Relaxed structures: Fm-3m Pt(111) on Imm2 SrSi6N8(100)

14 cells of Pt(111) on 2 of SrSi6N8(100), with [1-21] along [001]; the film is strained by −0.3% and −4.8% in the plane and +3.5% along its normal. The learned potential PET-MAD placed the film on the substrate, for up to three pairs of terminations. DFT then relaxed up to 6 Å on each side of the interface, with the rest of the substrate held and the rest of the film rigid, and the same atoms of each slab alone.

The interface (N80Pt84Si60Sr10), relaxed in r2SCAN+rVV10:
234
Lattice="4.8067 0 0 0 18.5368 0 0 0 48" pbc="T T F"
N 0.351 4.637 7.315
N 0.351 13.905 7.315
N 3.149 2.546 8.134
Si 4.588 3.321 8.108
Si 4.583 5.946 8.114
N 3.149 6.727 8.134
N 3.149 11.814 8.134
Si 4.588 12.59 8.108
Si 4.583 15.214 8.114
N 3.149 15.996 8.134
Si 2.374 3.365 9.41
Si 2.373 5.908 9.409
Si 2.374 12.633 9.41
Si 2.373 15.176 9.409
N 0.699 2.849 9.496
N 0.699 6.42 9.5
N 0.699 12.118 9.496
N 0.699 15.688 9.5
Sr 4.745 9.264 9.773
Sr 4.745 18.533 9.773
N 3.056 2.812 10.954
N 3.057 6.452 10.956
N 3.056 12.08 10.954
N 3.057 15.721 10.956
Si 4.763 3.138 11.102
Si 4.765 6.125 11.104
N 2.616 9.266 11.134
Si 4.763 12.406 11.102
Si 4.765 15.394 11.104
N 2.616 18.535 11.134
Si 2.351 1.507 11.849
N 0.305 4.631 11.758
Si 2.351 7.758 11.849
Si 2.351 10.775 11.849
N 0.305 13.899 11.758
Si 2.351 17.027 11.849
N 0.641 1.814 12.006
N 0.641 7.451 12.009
N 0.641 11.082 12.006
N 0.641 16.72 12.009
Si 4.715 1.177 13.444
N 3.054 1.702 13.444
Sr 2.403 4.634 13.444
N 3.054 7.567 13.444
Si 4.715 8.091 13.444
Si 4.715 10.446 13.444
N 3.054 10.97 13.444
Sr 2.403 13.903 13.444
N 3.054 16.835 13.444
Si 4.715 17.359 13.444
N 0.646 1.829 14.875
N 0.646 7.439 14.875
N 0.646 11.097 14.875
N 0.646 16.708 14.875
Si 2.349 1.487 15.044
Si 2.349 7.781 15.044
Si 2.349 10.756 15.044
Si 2.349 17.05 15.044
N 0.268 4.634 15.081
N 0.268 13.903 15.081
N 2.671 0 15.738
N 2.671 9.268 15.738
Si 4.753 3.147 15.776
Si 4.753 6.121 15.776
Si 4.753 12.415 15.776
Si 4.753 15.39 15.776
N 3.05 2.805 15.944
N 3.05 6.463 15.944
N 3.05 12.074 15.944
N 3.05 15.732 15.944
Sr 0 0 17.376
N 0.65 2.933 17.376
Si 2.312 3.457 17.376
Si 2.312 5.812 17.376
N 0.65 6.336 17.376
Sr 0 9.268 17.376
N 0.65 12.201 17.376
Si 2.312 12.725 17.376
Si 2.312 15.08 17.376
N 0.65 15.604 17.376
N 3.05 2.805 18.807
N 3.05 6.463 18.807
N 3.05 12.074 18.807
N 3.05 15.732 18.807
N 2.671 0 19.013
Si 4.753 3.147 18.975
Si 4.753 6.121 18.975
N 2.671 9.268 19.013
Si 4.753 12.415 18.975
Si 4.753 15.39 18.975
Si 2.349 1.487 19.707
N 0.268 4.634 19.67
Si 2.349 7.781 19.707
Si 2.349 10.756 19.707
N 0.268 13.903 19.67
Si 2.349 17.05 19.707
N 0.646 1.829 19.876
N 0.646 7.439 19.876
N 0.646 11.097 19.876
N 0.646 16.708 19.876
Si 4.715 1.177 21.307
N 3.054 1.702 21.307
Sr 2.403 4.634 21.307
N 3.054 7.567 21.307
Si 4.715 8.091 21.307
Si 4.715 10.446 21.307
N 3.054 10.97 21.307
Sr 2.403 13.903 21.307
N 3.054 16.835 21.307
Si 4.715 17.359 21.307
N 0.651 1.831 22.741
N 0.66 7.428 22.686
N 0.661 11.108 22.686
N 0.651 16.706 22.742
Si 2.361 1.502 22.929
Si 2.353 7.772 22.908
Si 2.353 10.765 22.908
Si 2.361 17.035 22.929
N 0.321 4.631 23.064
N 0.321 13.905 23.064
N 2.651 0 23.639
Si 4.764 6.163 23.644
N 2.636 9.268 23.631
Si 4.764 12.373 23.644
Si 4.767 3.127 23.697
Si 4.767 15.409 23.697
N 3.062 6.455 23.792
N 3.062 12.081 23.791
N 3.066 2.788 23.877
N 3.066 15.748 23.877
Sr 0.131 0 25.079
Sr 0.05 9.268 25.082
N 0.713 6.643 25.151
N 0.713 11.892 25.15
N 0.691 2.793 25.276
Si 2.293 3.499 25.302
Si 2.289 5.896 25.279
Si 2.289 12.639 25.279
Si 2.293 15.037 25.301
N 0.691 15.743 25.276
N 3.096 6.657 26.571
N 3.097 11.878 26.571
Si 4.767 6.453 26.711
Si 4.767 12.082 26.71
N 3.091 2.97 26.771
Si 4.793 3.254 26.813
Si 4.793 15.281 26.813
N 3.091 15.566 26.771
N 0.513 4.863 26.975
N 0.513 13.672 26.975
Pt 2.876 1.312 28.123
Pt 2.876 17.222 28.123
Pt 0.446 -0.001 28.152
Pt 0.44 7.92 28.476
Pt 0.44 10.615 28.476
Pt 2.805 6.638 28.653
Pt 2.844 9.267 28.68
Pt 2.805 11.896 28.653
Pt 2.856 3.899 28.838
Pt 2.856 14.635 28.838
Pt 0.545 2.488 28.866
Pt 0.545 16.047 28.866
Pt 0.459 5.217 28.98
Pt 0.459 13.317 28.98
Pt 2.427 18.535 30.424
Pt 4.771 9.267 31.027
Pt 2.427 5.254 31.095
Pt 2.38 7.926 31.068
Pt 2.38 10.607 31.068
Pt 2.427 13.279 31.095
Pt 4.762 1.271 31.184
Pt 2.379 2.562 31.17
Pt 4.801 3.92 31.238
Pt 4.793 6.629 31.159
Pt 4.793 11.904 31.158
Pt 4.802 14.613 31.239
Pt 2.38 15.971 31.17
Pt 4.763 17.262 31.185
Pt 2.218 1.299 33.487
Pt 2.243 3.964 33.542
Pt 2.235 6.626 33.472
Pt 4.642 7.958 33.521
Pt 2.237 9.268 33.498
Pt 4.643 10.579 33.521
Pt 2.235 11.91 33.472
Pt 2.243 14.572 33.542
Pt 2.218 17.238 33.485
Pt 4.617 0 33.559
Pt 4.635 2.639 33.566
Pt 4.644 5.309 33.555
Pt 4.644 13.227 33.555
Pt 4.635 15.897 33.567
Pt 2.11 0.001 35.899
Pt 4.513 1.325 35.899
Pt 2.11 2.649 35.899
Pt 4.513 3.973 35.899
Pt 2.11 5.297 35.899
Pt 4.513 6.621 35.899
Pt 2.11 7.945 35.899
Pt 4.513 9.269 35.899
Pt 2.11 10.593 35.899
Pt 4.513 11.917 35.899
Pt 2.11 13.241 35.899
Pt 4.513 14.565 35.899
Pt 2.11 15.889 35.899
Pt 4.513 17.213 35.899
Pt 1.663 1.317 38.254
Pt 4.066 2.641 38.254
Pt 1.663 3.965 38.254
Pt 4.066 5.289 38.254
Pt 1.663 6.613 38.254
Pt 4.066 7.937 38.254
Pt 1.663 9.261 38.254
Pt 4.066 10.585 38.254
Pt 1.663 11.909 38.254
Pt 4.066 13.233 38.254
Pt 1.663 14.557 38.254
Pt 4.066 15.881 38.254
Pt 1.663 17.205 38.254
Pt 4.066 18.529 38.254
Pt 3.606 1.308 40.66
Pt 1.203 2.632 40.66
Pt 3.606 3.956 40.66
Pt 1.203 5.28 40.66
Pt 3.606 6.604 40.66
Pt 1.203 7.928 40.66
Pt 3.606 9.252 40.66
Pt 1.203 10.576 40.66
Pt 3.606 11.9 40.66
Pt 1.203 13.224 40.66
Pt 3.606 14.548 40.66
Pt 1.203 15.872 40.66
Pt 3.606 17.196 40.66
Pt 1.203 18.52 40.66

The strained slab of Fm-3m Pt(111) alone (Pt84), relaxed in r2SCAN+rVV10:
84
Lattice="4.8067 0 0 0 18.5368 0 0 0 25.6" pbc="T T F"
Pt 2.546 1.313 6.883
Pt 0.143 2.637 6.883
Pt 2.546 3.961 6.883
Pt 0.143 5.285 6.883
Pt 2.546 6.61 6.883
Pt 0.143 7.934 6.883
Pt 2.546 9.258 6.883
Pt 0.143 10.582 6.883
Pt 2.546 11.906 6.883
Pt 0.143 13.23 6.883
Pt 2.546 14.554 6.883
Pt 0.143 15.878 6.883
Pt 2.546 17.202 6.883
Pt 0.143 18.526 6.883
Pt 4.656 1.318 9.279
Pt 2.252 2.642 9.279
Pt 4.656 3.966 9.279
Pt 2.252 5.29 9.279
Pt 4.656 6.614 9.279
Pt 2.252 7.939 9.279
Pt 4.656 9.262 9.279
Pt 2.252 10.586 9.279
Pt 4.656 11.911 9.279
Pt 2.252 13.235 9.279
Pt 4.656 14.559 9.279
Pt 2.252 15.883 9.279
Pt 4.656 17.207 9.279
Pt 2.252 18.531 9.279
Pt 2.157 1.321 11.641
Pt 4.561 2.645 11.641
Pt 2.157 3.969 11.641
Pt 4.561 5.293 11.641
Pt 2.157 6.617 11.641
Pt 4.561 7.941 11.641
Pt 2.157 9.265 11.641
Pt 4.561 10.589 11.641
Pt 2.157 11.914 11.641
Pt 4.561 13.238 11.641
Pt 2.157 14.562 11.641
Pt 4.561 15.886 11.641
Pt 2.157 17.21 11.641
Pt 4.561 18.534 11.641
Pt 4.423 1.321 14.008
Pt 2.02 2.645 14.008
Pt 4.423 3.969 14.008
Pt 2.02 5.293 14.008
Pt 4.423 6.617 14.008
Pt 2.02 7.942 14.008
Pt 4.423 9.266 14.008
Pt 2.02 10.59 14.008
Pt 4.423 11.914 14.008
Pt 2.02 13.238 14.008
Pt 4.423 14.562 14.008
Pt 2.02 15.886 14.008
Pt 4.423 17.21 14.008
Pt 2.02 18.534 14.008
Pt 1.573 1.313 16.363
Pt 3.976 2.638 16.363
Pt 1.573 3.962 16.363
Pt 3.976 5.286 16.363
Pt 1.573 6.61 16.363
Pt 3.976 7.934 16.363
Pt 1.573 9.258 16.363
Pt 3.976 10.582 16.363
Pt 1.573 11.906 16.363
Pt 3.976 13.23 16.363
Pt 1.573 14.554 16.363
Pt 3.976 15.878 16.363
Pt 1.573 17.202 16.363
Pt 3.976 18.526 16.363
Pt 3.516 1.304 18.769
Pt 1.113 2.629 18.769
Pt 3.516 3.953 18.769
Pt 1.113 5.277 18.769
Pt 3.516 6.601 18.769
Pt 1.113 7.925 18.769
Pt 3.516 9.249 18.769
Pt 1.113 10.573 18.769
Pt 3.516 11.897 18.769
Pt 1.113 13.221 18.769
Pt 3.516 14.545 18.769
Pt 1.113 15.869 18.769
Pt 3.516 17.193 18.769
Pt 1.113 18.517 18.769
